Relaxed structures: amorphous SiO2/HfO2 with an oxide layer of 50% W and 50% Yb

Each slab has the added oxide between SiO2 below and HfO2 above. Learned potentials melted, quenched and relaxed it. DFT then relaxed only its middle, for up to 12 steps.

A slab (Hf24O114Si24W4Yb4), relaxed in r2SCAN:
170
Lattice="10.5 0 0 0 10.5 0 0 0 30" pbc="T T F"
O 3.78 10.468 5.272
O 1.109 0.936 5.351
O 6.567 9.819 5.531
O 9.047 0.356 5.561
O 8.426 7.992 5.689
Si 2.573 0.771 6.031
Si 8.095 9.594 6.063
Si 10.237 1.318 6.185
O 10.096 2.97 6.196
O 6.473 6.124 6.187
Si 5.128 10.182 6.196
O 3.135 2.263 6.37
O 8.878 5.301 6.435
Si 7.968 6.648 6.545
O 5.051 3.951 6.715
O 5.435 1.147 6.878
O 4.681 8.892 7.081
Si 4.541 2.48 7.166
Si 9.962 4.317 7.158
Si 5.628 5.337 7.338
O 0.673 5.413 7.437
O 2.347 10.496 7.467
O 10.433 0.871 7.74
O 8.275 9.634 7.675
O 4.578 6.407 7.946
O 2.32 7.533 7.856
O 7.896 7.128 8.114
Si 3.906 7.888 8.095
Si 0.96 6.769 8.331
O 10.276 7.886 8.319
O 6.603 4.826 8.537
Si 1.273 0.52 8.571
O 9.624 3.639 8.605
Si 8.754 8.41 8.627
O 4.354 2.448 8.772
O 1.858 1.764 9.372
O 4.111 8.458 9.62
O 0.95 9.831 9.621
O 2.637 4.154 9.675
Si 3.145 2.626 9.801
O 1.351 6.49 9.861
Si 6.715 4.514 10.137
Si 9.592 3.85 10.204
O 8.344 8.681 10.165
O 8.294 4.789 10.539
O 6.652 2.948 10.62
Si 1.783 5.151 10.613
O 9.804 2.304 10.709
O 0.336 4.554 10.965
O 5.487 5.264 10.95
Si 3.874 8.659 11.222
Si 0.986 9.422 11.184
O 3.642 2.202 11.258
O 2.295 8.597 11.558
O 4.307 10.123 11.74
O 2.81 5.467 11.816
Si 8.649 8.539 11.774
O 10.285 8.547 11.767
O 0.929 0.402 11.902
O 4.555 7.417 12.046
Si 4.399 5.796 12.054
Si 6.911 2.573 12.197
Si 4.245 1.136 12.368
W 10.255 1.725 12.463
O 8.187 9.934 12.536
O 5.822 1.469 12.569
O 8.081 7.317 12.62
O 8.402 2.156 12.659
O 0.843 2.947 13.026
O 6.762 3.927 13.068
O 4.51 5.008 13.522
O 3.419 1.465 13.693
O 9.887 0.728 14.03
Si 8.467 10.375 14.1
Si 5.868 4.389 14.331
Yb 2.819 3.314 14.514
Yb 7.753 7.173 14.686
O 7.312 0.737 14.81
O 8.925 9.035 14.911
O 1.193 5.002 14.986
O 6.136 8.614 14.99
O 5.322 3.087 15.139
O 6.601 5.525 15.14
O 1.018 2.375 15.484
O 9.542 6.679 16.002
Hf 6.207 1.522 16.197
Yb 0.009 8.831 16.319
O 1.576 10.402 16.424
O 4.69 0.024 16.514
O 3.09 3.71 16.543
W 0.379 5.476 16.451
O 4.215 7.649 16.65
O 1.41 7.223 16.676
W 5.613 8.836 16.679
O 9.583 0.383 16.753
W 0.663 1.377 16.854
O 9.916 4.015 16.943
O 7.479 2.633 17.197
O 7.099 7.785 17.346
O 6.93 10.4 17.426
O 1.481 5.281 18.1
Hf 2.793 7.164 18.148
O 1.91 1.864 18.229
Hf 3.151 3.712 18.414
O 9.868 8.867 18.414
O 9.98 1.931 18.537
O 4.601 2.168 18.496
Yb 3.48 0.173 18.642
Hf 8.514 0.241 18.634
Hf 8.507 3.527 18.633
O 4.771 8.932 18.614
O 2.116 9.001 18.571
O 4.075 5.533 18.658
O 9.275 5.577 18.79
Hf 8.409 7.425 18.942
O 6.766 4.107 19.542
O 7.629 1.717 19.655
O 7.653 9.265 19.709
O 6.843 6.929 20.019
O 1.657 7.044 19.971
Hf 5.772 2.2 20.127
O 1.721 3.719 20.053
Hf 0.441 5.414 20.073
Hf 0.744 8.989 20.099
Hf 0.721 1.916 20.196
Hf 5.424 5.511 20.16
Hf 5.803 8.799 20.244
O 1.897 0.284 20.317
O 9.849 0.184 20.503
O 4.87 0.282 20.494
O 9.696 3.661 20.549
O 9.731 7.332 20.612
O 4.469 3.727 20.659
O 4.458 7.277 20.703
O 0.436 1.99 22.249
O 0.439 5.486 22.247
O 0.438 8.987 22.249
O 5.689 1.99 22.255
O 5.688 5.491 22.256
O 5.691 8.987 22.254
O 8.409 1.991 22.443
O 3.161 5.493 22.45
O 8.411 5.494 22.442
O 8.413 8.991 22.443
O 3.163 1.992 22.451
O 3.161 8.994 22.451
Hf 4.277 0.243 22.742
Hf 9.526 0.243 22.731
Hf 4.277 3.744 22.74
Hf 9.526 3.742 22.729
Hf 4.275 7.245 22.741
Hf 9.527 7.242 22.73
Hf 1.69 1.991 23.835
Hf 6.943 1.989 23.837
Hf 1.689 5.489 23.836
Hf 6.944 5.492 23.837
Hf 1.688 8.991 23.837
Hf 6.945 8.988 23.837
O 0.397 0.241 24.204
O 5.651 0.241 24.212
O 0.396 3.742 24.203
O 5.65 3.744 24.212
O 0.396 7.242 24.204
O 5.649 7.246 24.211
O 2.837 0.242 24.266
O 8.092 0.24 24.259
O 2.838 3.742 24.264
O 8.09 3.742 24.256
O 2.835 7.242 24.265
O 8.092 7.24 24.26

A slab (Hf24O114Si24W4Yb4), relaxed in r2SCAN:
170
Lattice="10.5 0 0 0 10.5 0 0 0 30" pbc="T T F"
O 0.8 4.905 5.305
O 2.121 7.28 5.289
O 3.674 9.359 5.594
O 4.831 1.484 5.698
O 0.813 2.128 5.65
O 10.127 7.461 5.66
O 3.021 3.514 5.766
Si 0.868 6.426 5.873
O 6.137 9.443 5.929
Si 1.425 3.586 6.053
O 0.05 10.174 6.063
Si 4.831 10.38 6.173
Si 3.241 7.932 6.261
O 5.405 4.219 6.439
O 4.287 6.705 6.445
Si 4.372 2.923 6.454
Si 9.913 8.779 6.613
O 6.742 6.724 6.682
Si 0.687 0.964 6.8
O 8.355 8.876 6.843
Si 6.857 8.357 6.925
Si 5.452 5.758 7.052
O 2.126 0.716 7.543
O 1.055 6.288 7.491
O 1.073 3.748 7.629
O 2.691 8.242 7.778
O 4.603 10.493 7.765
O 10.264 1.556 8.024
O 4.023 2.496 7.997
O 0.096 8.623 8.076
Si 3.498 0.993 8.395
Si 1.317 7.613 8.381
O 6.269 8.581 8.411
O 5.309 5.519 8.659
Si 0.381 2.865 8.783
O 9.454 3.361 9.439
O 3.252 0.885 9.981
O 1.451 2.99 9.982
O 1.422 7.416 9.963
Si 6.822 8.327 9.975
Si 5.122 5.804 10.21
O 8.385 7.977 10.442
O 3.655 6.361 10.547
O 8.672 5.421 10.619
O 6.049 7.062 10.593
O 6.382 9.695 10.746
Si 8.994 3.865 10.907
O 5.438 4.387 10.89
Si 2.67 7.545 11.004
O 3.179 9.087 11.033
O 8.548 0.669 11.193
O 5.884 1.677 11.436
O 0.772 10.487 11.416
Si 8.807 6.761 11.508
W 2.485 0.291 11.622
Si 6.925 0.457 11.559
Si 1.329 3.333 11.574
O 7.699 3.337 11.722
Si 6.068 3.283 11.902
O 10.224 3.401 11.89
O 2.274 2.137 12.156
O 1.832 4.744 12.173
O 10.263 6.523 12.205
O 2.202 7.269 12.515
O 7.731 6.808 12.713
W 9.372 0.149 12.829
Si 1.16 6.078 12.906
O 9.746 8.995 12.921
O 7.352 0.108 13.145
O 5.415 3.528 13.315
O 2.93 10.444 13.361
O 0.177 1.299 13.495
Si 7.469 6.484 14.27
O 1.237 5.898 14.485
O 5.96 6.1 14.589
O 8.527 5.362 14.817
O 9.087 0.283 14.869
Yb 4.535 4.676 14.87
O 4.983 9.984 14.911
O 7.811 7.919 15.068
O 1.94 1.339 15.323
Yb 7.033 10.117 15.405
W 3.301 10.371 15.385
W 0.104 1.332 15.461
O 2.464 8.863 15.69
O 10.005 2.958 15.801
O 5.058 3.087 16.041
Yb 1.459 6.893 16.314
O 10.101 7.944 16.483
Hf 9.01 4.626 16.551
Si 8.522 7.873 16.605
O 3.55 5.832 16.675
O 6.931 1.193 16.873
O 3.67 0.45 17.051
O 0.094 0.521 17.063
Si 6.115 2.606 17.122
O 0.225 5.371 17.233
O 7.965 6.412 17.212
O 7.684 9.141 17.191
O 7.315 3.733 17.279
O 5.256 2.281 18.522
Hf 3.699 5.741 18.608
O 1.946 6.941 18.641
Yb 7.652 0.255 18.881
O 9.157 4.3 18.89
O 2.324 9.603 18.902
O 2.262 4.406 18.971
O 5.562 4.933 18.991
O 9.414 9.46 18.985
O 5.616 9.979 19.048
Hf 0.556 0.153 19.064
Hf 7.485 5.644 19.089
Hf 3.876 0.56 19.166
O 2.002 1.604 19.324
Hf 0.447 5.603 19.278
O 9.252 6.685 19.384
O 9.742 1.518 19.645
O 4.12 7.32 19.955
O 7.013 7.251 20.102
O 7.27 2.058 20.206
Hf 5.625 3.273 20.348
Hf 2.283 8.238 20.384
Hf 8.991 3.086 20.487
Hf 2.39 3.164 20.518
Hf 9.29 8.283 20.527
Hf 5.663 8.611 20.502
O 4.093 1.944 20.672
O 0.645 7.096 20.784
O 0.456 4.153 20.871
O 7.415 4.516 20.903
O 7.532 9.633 20.934
O 0.546 9.66 20.92
O 3.929 4.467 20.957
O 3.869 9.717 20.956
O 2.212 3.264 22.571
O 5.709 3.265 22.573
O 9.211 3.26 22.575
O 2.211 8.512 22.587
O 5.709 8.513 22.587
O 9.21 8.509 22.585
O 2.212 0.538 22.774
O 5.714 0.538 22.776
O 9.212 0.532 22.779
O 2.211 5.79 22.771
O 5.716 5.79 22.776
O 9.213 5.788 22.772
Hf 0.462 4.675 23.057
Hf 3.962 4.678 23.057
Hf 7.464 4.675 23.06
Hf 0.463 9.923 23.07
Hf 3.962 9.925 23.07
Hf 7.46 9.923 23.072
Hf 2.213 2.014 24.156
Hf 5.712 2.013 24.157
Hf 9.213 2.009 24.159
Hf 2.212 7.256 24.166
Hf 5.714 7.259 24.168
Hf 9.213 7.256 24.166
O 0.465 3.304 24.527
O 3.958 3.306 24.527
O 7.458 3.302 24.529
O 7.457 8.55 24.543
O 0.462 8.551 24.542
O 3.961 8.551 24.542
O 0.463 0.865 24.588
O 3.962 0.867 24.587
O 7.462 0.864 24.592
O 0.461 6.11 24.587
O 3.962 6.111 24.586
O 7.467 6.109 24.59

A slab (Hf24O114Si24W4Yb4), relaxed in r2SCAN:
170
Lattice="10.5 0 0 0 10.5 0 0 0 30" pbc="T T F"
O 8.537 1.519 5.3
O 7.627 9.33 5.336
O 7.318 6.586 5.402
O 9.685 7.836 5.532
O 0.241 3.421 5.643
O 8.149 4.062 5.575
O 1.026 5.926 5.806
O 5.529 4.662 5.947
Si 7.677 0.293 6.031
Si 9.214 2.897 5.959
Si 8.112 7.9 5.966
Si 7.079 5.138 6.136
O 2.837 4.144 6.194
Si 1.261 4.443 6.444
Si 0.442 7.311 6.385
O 6.146 0.677 6.464
O 1.574 8.473 6.651
Si 4.309 4.074 6.872
O 4.557 2.524 7.185
O 8.451 0.153 7.448
O 9.367 2.627 7.557
O 7.882 7.853 7.587
O 7.405 5.312 7.728
Si 5.653 1.527 7.783
O 10.353 6.924 7.835
O 3.285 7.091 7.948
Si 2.449 8.462 8.034
O 0.984 4.418 8.063
Si 8.473 1.536 8.317
O 4.376 4.827 8.307
O 7.002 2.208 8.387
O 3.362 9.729 8.382
Si 7.291 6.694 8.576
O 5.745 7.101 8.725
Si 4.351 6.326 8.883
O 5.188 0.739 9.074
O 1.466 8.408 9.315
Si 0.136 7.493 9.36
Si 0.673 4.499 9.648
O 9.026 0.84 9.736
Si 3.997 10.416 9.73
O 9.528 8.555 9.936
O 7.861 6.449 10.035
O 0.573 6.093 10.098
O 1.857 3.522 10.188
O 9.822 3.939 10.407
O 3.997 6.127 10.42
O 3.024 1.009 10.491
Si 8.906 9.939 10.612
O 4.691 9.316 10.725
O 4.306 3.339 10.853
O 7.301 9.722 10.88
Si 2.879 2.551 11.008
Si 4.47 4.879 11.356
Si 7.278 6.149 11.522
O 6.056 5.088 11.63
Si 6.019 9.129 11.682
Si 9.61 4.304 12
O 6.598 7.551 12.086
O 9.662 10.039 12.056
O 8.605 5.572 12.221
O 3.369 5.085 12.516
O 2.331 2.707 12.556
O 0.581 4.685 12.612
O 8.95 3.041 12.75
Si 2.076 4.247 13.051
O 5.648 9.566 13.177
Si 9.556 9.98 13.682
O 4.699 1.6 13.833
O 8.711 0.813 14.171
Si 8.74 2.434 14.244
O 8.521 8.883 14.317
Yb 6.547 8.036 14.435
O 2.243 4.72 14.601
O 0.378 9.909 14.578
O 7.671 6.122 14.739
O 4.63 6.707 14.829
O 10.158 2.82 15.005
W 4.858 0.458 15.113
O 7.463 2.893 15.06
O 3.407 9.945 15.366
W 3.196 5.983 15.597
O 6.46 10.083 15.569
O 2.199 7.37 16.086
Yb 1.432 9.473 16.373
Hf 8.38 9.853 16.38
W 7.728 6.054 16.52
O 7.266 7.895 16.543
O 4.89 1.533 16.611
O 1.535 1.265 16.708
W 0.359 2.599 16.718
O 1.258 4.057 16.762
O 6.314 5.031 16.817
Yb 6.588 2.937 16.941
O 9.187 1.223 16.978
O 9.075 4.866 16.95
O 3.781 5.079 16.978
O 9.83 8.662 17.004
O 7.863 10.014 18.425
O 2.476 9.637 18.454
O 10.426 2.877 18.65
O 7.944 6.475 18.592
O 7.892 2.983 18.699
O 5.27 3.137 18.72
Yb 3.881 1.263 18.807
O 2.71 3.12 18.816
O 5.083 9.866 18.807
O 2.674 6.54 18.863
O 10.386 6.479 18.926
O 5.158 6.59 18.875
Hf 9.275 8.234 19.033
O 10.345 10.054 19.025
Hf 9.111 1.185 19.124
Hf 3.828 4.803 19.131
Hf 9.157 4.782 19.102
Hf 3.853 8.219 19.211
Hf 6.463 9.986 20.232
Hf 1.373 2.967 20.324
Hf 6.496 2.993 20.318
Hf 6.544 6.539 20.279
O 7.686 8.29 20.349
Hf 1.346 9.97 20.325
O 2.395 1.159 20.377
Hf 1.319 6.496 20.352
O 7.637 1.177 20.461
O 7.677 4.792 20.465
O 2.432 4.767 20.643
O 5.162 1.3 20.677
O 10.418 4.629 20.702
O 5.162 4.743 20.744
O 2.479 8.284 20.681
O 10.381 1.39 20.766
O 10.433 8.229 20.755
O 5.184 8.266 20.799
O 1.066 3.002 22.419
O 6.313 3.006 22.398
O 1.064 6.506 22.422
O 6.311 6.511 22.401
O 1.065 10.008 22.42
O 6.311 10.017 22.397
O 3.784 3.009 22.602
O 9.038 3.003 22.606
O 3.782 6.51 22.598
O 9.039 6.507 22.609
O 3.782 10.01 22.6
O 9.038 10.006 22.604
Hf 4.901 1.26 22.881
Hf 10.156 1.255 22.901
Hf 4.9 4.76 22.882
Hf 10.153 4.755 22.904
Hf 4.899 8.261 22.88
Hf 10.154 8.258 22.903
Hf 2.32 3.006 24.001
Hf 7.561 3.005 23.987
Hf 2.321 6.507 24.001
Hf 7.562 6.508 23.988
Hf 2.321 10.008 24.002
Hf 7.562 10.008 23.985
O 1.025 1.259 24.378
O 3.47 1.256 24.418
O 6.269 1.264 24.358
O 8.711 1.254 24.42
O 1.024 4.757 24.378
O 3.468 4.759 24.416
O 6.268 4.762 24.355
O 8.708 4.754 24.419
O 1.025 8.259 24.378
O 3.469 8.257 24.417
O 6.269 8.267 24.351
O 8.709 8.258 24.421

A slab (Hf24O114Si24W4Yb4), relaxed in r2SCAN:
170
Lattice="10.5 0 0 0 10.5 0 0 0 30" pbc="T T F"
O 0.289 7.352 5.363
O 8.168 8.371 5.361
O 7.539 0.433 5.521
O 5.524 9.154 5.492
O 8.546 5.795 5.57
O 2.95 8.216 5.567
O 7.878 3.098 5.896
Si 9.219 7.242 5.895
Si 7.068 9.426 5.963
O 3.415 0.221 6.223
Si 4.06 9.236 6.222
O 9.895 1.526 6.29
O 10.325 4.081 6.268
Si 1.636 7.568 6.289
Si 8.265 1.59 6.398
O 1.94 2.366 6.416
Si 8.732 4.411 6.389
Si 0.412 2.685 6.832
O 2.099 6.208 7.062
Si 2.875 1.327 7.267
O 9.375 7.399 7.513
O 1.203 8.597 7.479
O 7.112 9.356 7.595
O 4.313 8.902 7.773
O 4.19 2.051 7.913
O 8.316 4.594 7.933
O 7.849 1.303 7.977
O 9.588 9.929 8.226
Si 10.303 8.498 8.276
O 1.874 0.763 8.457
O 0.317 2.795 8.461
O 5.764 4.244 8.462
O 3.12 4.274 8.487
Si 2.657 5.803 8.536
Si 8.041 10.284 8.562
Si 4.426 3.384 8.815
O 3.954 6.67 8.992
Si 7.245 4.282 9.157
Si 4.058 8.261 9.176
Si 0.989 1.641 9.512
O 1.585 6.087 9.709
O 0.28 8.349 9.856
O 2.848 9.046 9.951
O 7.433 10.283 10.028
O 7.493 2.952 10.101
O 5.304 8.631 10.142
O 7.17 5.454 10.274
O 7.919 7.843 10.307
O 0.515 0.312 10.38
O 4.403 3.027 10.356
O 9.674 5.854 10.603
Si 1.301 9.387 10.632
O 1.645 2.467 10.713
Si 6.843 8.949 10.713
Si 0.708 5.984 11.084
Si 8.224 6.409 11.054
Si 7.437 2.789 11.735
O 1.266 4.693 11.838
Si 4.524 2.601 11.911
Yb 4.145 9.587 11.918
O 4.528 1.025 12.035
O 1.9 9.313 12.137
Si 1.651 3.192 12.172
O 6.423 9.171 12.213
O 7.735 1.278 12.296
O 5.976 3.229 12.342
O 8.665 3.673 12.319
O 0.759 7.024 12.337
O 8.099 6.695 12.629
O 3.195 3.162 12.695
O 0.498 2.679 13.213
O 4.278 8.329 13.59
Si 9.538 3.35 13.682
O 9.642 0.136 13.829
Si 8.133 0.877 13.833
Yb 2.28 7.778 13.84
Yb 9.759 6.62 14.011
Yb 6.414 8.467 14.195
O 8.64 2.268 14.533
O 9.697 4.675 14.504
O 2.033 0.153 14.605
O 7.127 10.411 14.584
O 0.417 8.447 14.738
O 1.629 5.926 14.824
W 0.435 10.204 15.075
O 8.109 7.575 15.229
O 5.524 7.865 16.145
O 2.7 7.774 16.161
O 10.204 6.761 16.46
W 1.71 5.804 16.656
O 0.226 10.472 16.847
W 8.509 7.097 16.968
O 0.691 4.424 17.117
O 3.347 5.159 17.053
O 7.488 5.644 17.135
O 3.944 10.099 17.079
W 4.145 8.33 17.155
O 8.187 8.655 17.899
O 1.373 6.579 18.423
O 3.717 7.227 18.623
O 5.721 3.759 18.79
O 5.479 9.006 18.765
O 2.176 9.236 18.828
O 9.061 0.724 18.932
O 5.665 0.978 18.949
O 2.191 1.262 18.944
O 9.105 3.706 18.878
O 9.128 6.335 18.864
Hf 0.542 10.473 19.003
Hf 4.116 4.997 19.087
O 5.831 6.205 19.126
Hf 0.274 4.876 19.209
Hf 7.409 4.893 19.219
Hf 7.265 10.213 19.153
O 2.192 4.216 19.258
Hf 3.836 10.424 19.269
Hf 2.132 7.644 20.147
O 0.119 8.791 20.082
Hf 9.122 2.275 20.386
Hf 5.683 2.404 20.408
Hf 5.441 7.668 20.391
Hf 2.201 2.587 20.484
Hf 9.088 7.55 20.485
O 7.378 8.711 20.479
O 4.041 3.573 20.631
O 7.411 3.437 20.684
O 0.317 3.455 20.68
O 3.797 8.886 20.688
O 0.402 0.967 20.8
O 0.406 6.278 20.817
O 3.783 6.261 20.812
O 7.385 0.912 20.85
O 3.901 1.098 20.893
O 7.576 6.122 20.904
O 2.152 2.136 22.506
O 5.648 2.133 22.505
O 9.151 2.131 22.505
O 2.144 7.384 22.501
O 5.651 7.382 22.503
O 9.153 7.381 22.503
O 2.149 4.858 22.696
O 5.651 4.856 22.696
O 9.151 4.853 22.692
O 2.151 10.11 22.697
O 5.65 10.106 22.695
O 9.151 10.105 22.694
Hf 0.401 0.726 22.988
Hf 3.901 0.727 22.989
Hf 7.401 0.724 22.987
Hf 0.399 5.976 22.985
Hf 3.9 5.974 22.984
Hf 7.402 5.973 22.985
Hf 2.15 3.39 24.089
Hf 5.65 3.388 24.088
Hf 9.151 3.389 24.087
Hf 2.149 8.638 24.085
Hf 5.65 8.639 24.084
Hf 9.151 8.638 24.086
O 0.401 2.098 24.46
O 3.901 2.099 24.461
O 7.4 2.097 24.457
O 0.398 4.54 24.514
O 3.9 4.54 24.514
O 7.402 4.539 24.515
O 0.4 7.347 24.459
O 3.896 7.348 24.452
O 7.402 7.347 24.455
O 0.399 9.789 24.515
O 3.901 9.789 24.514
O 7.4 9.788 24.514

A slab (Hf24O114Si24W4Yb4), relaxed in r2SCAN:
170
Lattice="10.5 0 0 0 10.5 0 0 0 30" pbc="T T F"
O 8.62 4.161 5.301
O 5.714 4.137 5.493
O 0.747 5.16 5.458
O 2.702 7.331 5.586
O 5.277 7.773 5.772
O 3.892 2.138 5.92
O 7.341 6.293 5.91
Si 7.195 4.681 5.971
Si 10.064 4.243 6.12
O 3.81 9.864 6.098
O 3.202 4.806 6.209
Si 2.022 5.938 6.175
Si 4.367 3.67 6.343
Si 3.845 8.242 6.34
O 0.061 2.708 6.469
Si 6.628 7.547 6.626
O 7.486 8.92 6.558
O 9.301 0.423 6.739
Si 3.911 0.792 6.878
Si 8.727 9.537 7.39
O 7.202 4.192 7.509
O 9.757 8.275 7.472
Si 9.943 1.676 7.593
O 9.688 4.899 7.571
O 1.394 6.51 7.558
O 2.667 0.768 7.889
O 5.21 1.019 7.874
O 4.679 3.568 7.933
O 3.847 7.892 7.944
O 6.277 7.185 8.193
Si 0.535 7.675 8.278
Si 8.517 4.153 8.428
O 8.979 2.593 8.545
O 1.433 8.998 8.522
O 0.371 0.977 8.725
O 8.257 10.079 8.84
Si 1.675 0.043 8.926
Si 5.148 2.332 8.861
Si 4.896 7.31 9.051
O 4.361 5.872 9.583
O 8.392 4.989 9.748
O 0.006 7.157 9.733
O 6.461 2.637 9.779
O 4.053 1.946 10.017
O 4.933 8.292 10.297
O 2.192 0.181 10.451
Si 8.257 10.241 10.457
O 8.339 1.281 10.99
O 9.375 9.195 11.033
Si 3.422 0.99 11.148
Si 4.002 5.653 11.136
Si 9.87 7.654 11.142
O 6.869 9.729 11.057
Si 7.128 2.388 11.281
Si 8.708 4.963 11.31
O 3.333 4.246 11.498
Si 5.463 9.186 11.525
O 8.726 6.577 11.644
O 2.943 6.817 11.589
O 10.147 4.338 11.759
O 4.419 10.376 11.77
O 7.669 3.844 11.861
O 5.369 5.871 11.982
O 0.534 7.631 12.277
O 2.942 1.877 12.436
O 6.141 1.908 12.428
Si 2.968 3.453 12.872
O 5.647 8.312 12.887
W 2.157 7.451 13.187
Si 10.438 4.062 13.338
Si 5.384 6.773 13.334
O 1.548 3.988 13.447
O 2.551 9.089 13.455
O 9.934 2.542 13.887
O 3.889 6.662 14.032
O 4.041 3.644 14.057
O 9.617 5.099 14.219
Yb 5.394 1.926 14.361
O 6.347 6.054 14.412
O 1.358 6.749 14.672
O 7.557 1.195 15.111
W 9.054 2.081 15.451
O 4.634 0.311 15.597
Yb 8.152 5.78 15.577
O 8.1 8.139 15.736
Yb 4.77 5.144 15.784
O 5.659 3.204 15.969
O 8.466 3.581 16.208
O 5.556 8.18 16.25
O 2.785 8.744 16.349
O 0.204 8.899 16.46
O 10.086 1.226 16.615
Hf 1.516 7.188 16.604
W 4.415 9.4 16.665
O 3.072 6.003 16.979
O 9.953 6.555 17.01
O 6.605 5.454 17.078
W 9.128 8.418 17.124
Yb 6.581 3.109 17.801
O 8.813 9.853 18.311
O 4.46 9.923 18.456
O 4.588 2.164 18.622
O 8.514 2.171 18.602
O 8.291 7.452 18.613
O 1.404 2.195 18.712
O 1.408 7.416 18.65
O 4.886 4.761 18.802
O 4.86 7.321 18.829
Hf 10.171 1.051 18.933
O 1.269 4.963 18.876
O 1.385 10.196 18.857
O 8.362 4.884 18.951
Hf 3.169 6.143 19.109
Hf 6.535 6.121 19.096
Hf 3.04 1.05 19.191
Hf 10.078 6.08 19.192
O 6.589 2.609 20.156
Hf 4.804 3.439 20.343
Hf 8.397 3.406 20.337
Hf 1.341 3.537 20.311
Hf 1.359 8.807 20.278
Hf 4.911 8.793 20.314
Hf 8.259 8.949 20.313
O 10.078 7.684 20.402
O 10.158 2.358 20.525
O 3.077 7.678 20.502
O 6.668 7.657 20.483
O 3.037 2.366 20.689
O 3.095 4.906 20.734
O 6.599 10.1 20.713
O 3.199 10.189 20.748
O 9.973 10.231 20.673
O 10.117 4.883 20.812
O 6.51 5.008 20.795
O 1.338 3.766 22.405
O 4.836 3.772 22.403
O 8.345 3.766 22.405
O 1.341 9.016 22.413
O 4.84 9.02 22.41
O 8.349 9.015 22.414
O 1.337 1.044 22.608
O 4.838 1.046 22.602
O 8.341 1.042 22.607
O 1.339 6.294 22.606
O 4.841 6.298 22.598
O 8.342 6.295 22.602
Hf 3.09 5.184 22.886
Hf 6.59 5.185 22.886
Hf 10.091 5.181 22.891
Hf 3.087 10.432 22.895
Hf 6.589 10.433 22.895
Hf 10.091 10.43 22.899
Hf 1.338 2.521 23.993
Hf 4.838 2.522 23.987
Hf 8.339 2.519 23.991
Hf 1.341 7.767 23.997
Hf 4.842 7.768 23.992
Hf 8.344 7.766 23.996
O 3.089 1.376 24.417
O 6.587 1.375 24.415
O 10.087 1.373 24.421
O 3.087 3.816 24.361
O 6.587 3.815 24.357
O 10.088 3.815 24.366
O 3.094 6.621 24.414
O 6.591 6.622 24.413
O 10.09 6.62 24.419
O 3.089 9.064 24.369
O 6.592 9.064 24.366
O 10.094 9.062 24.375
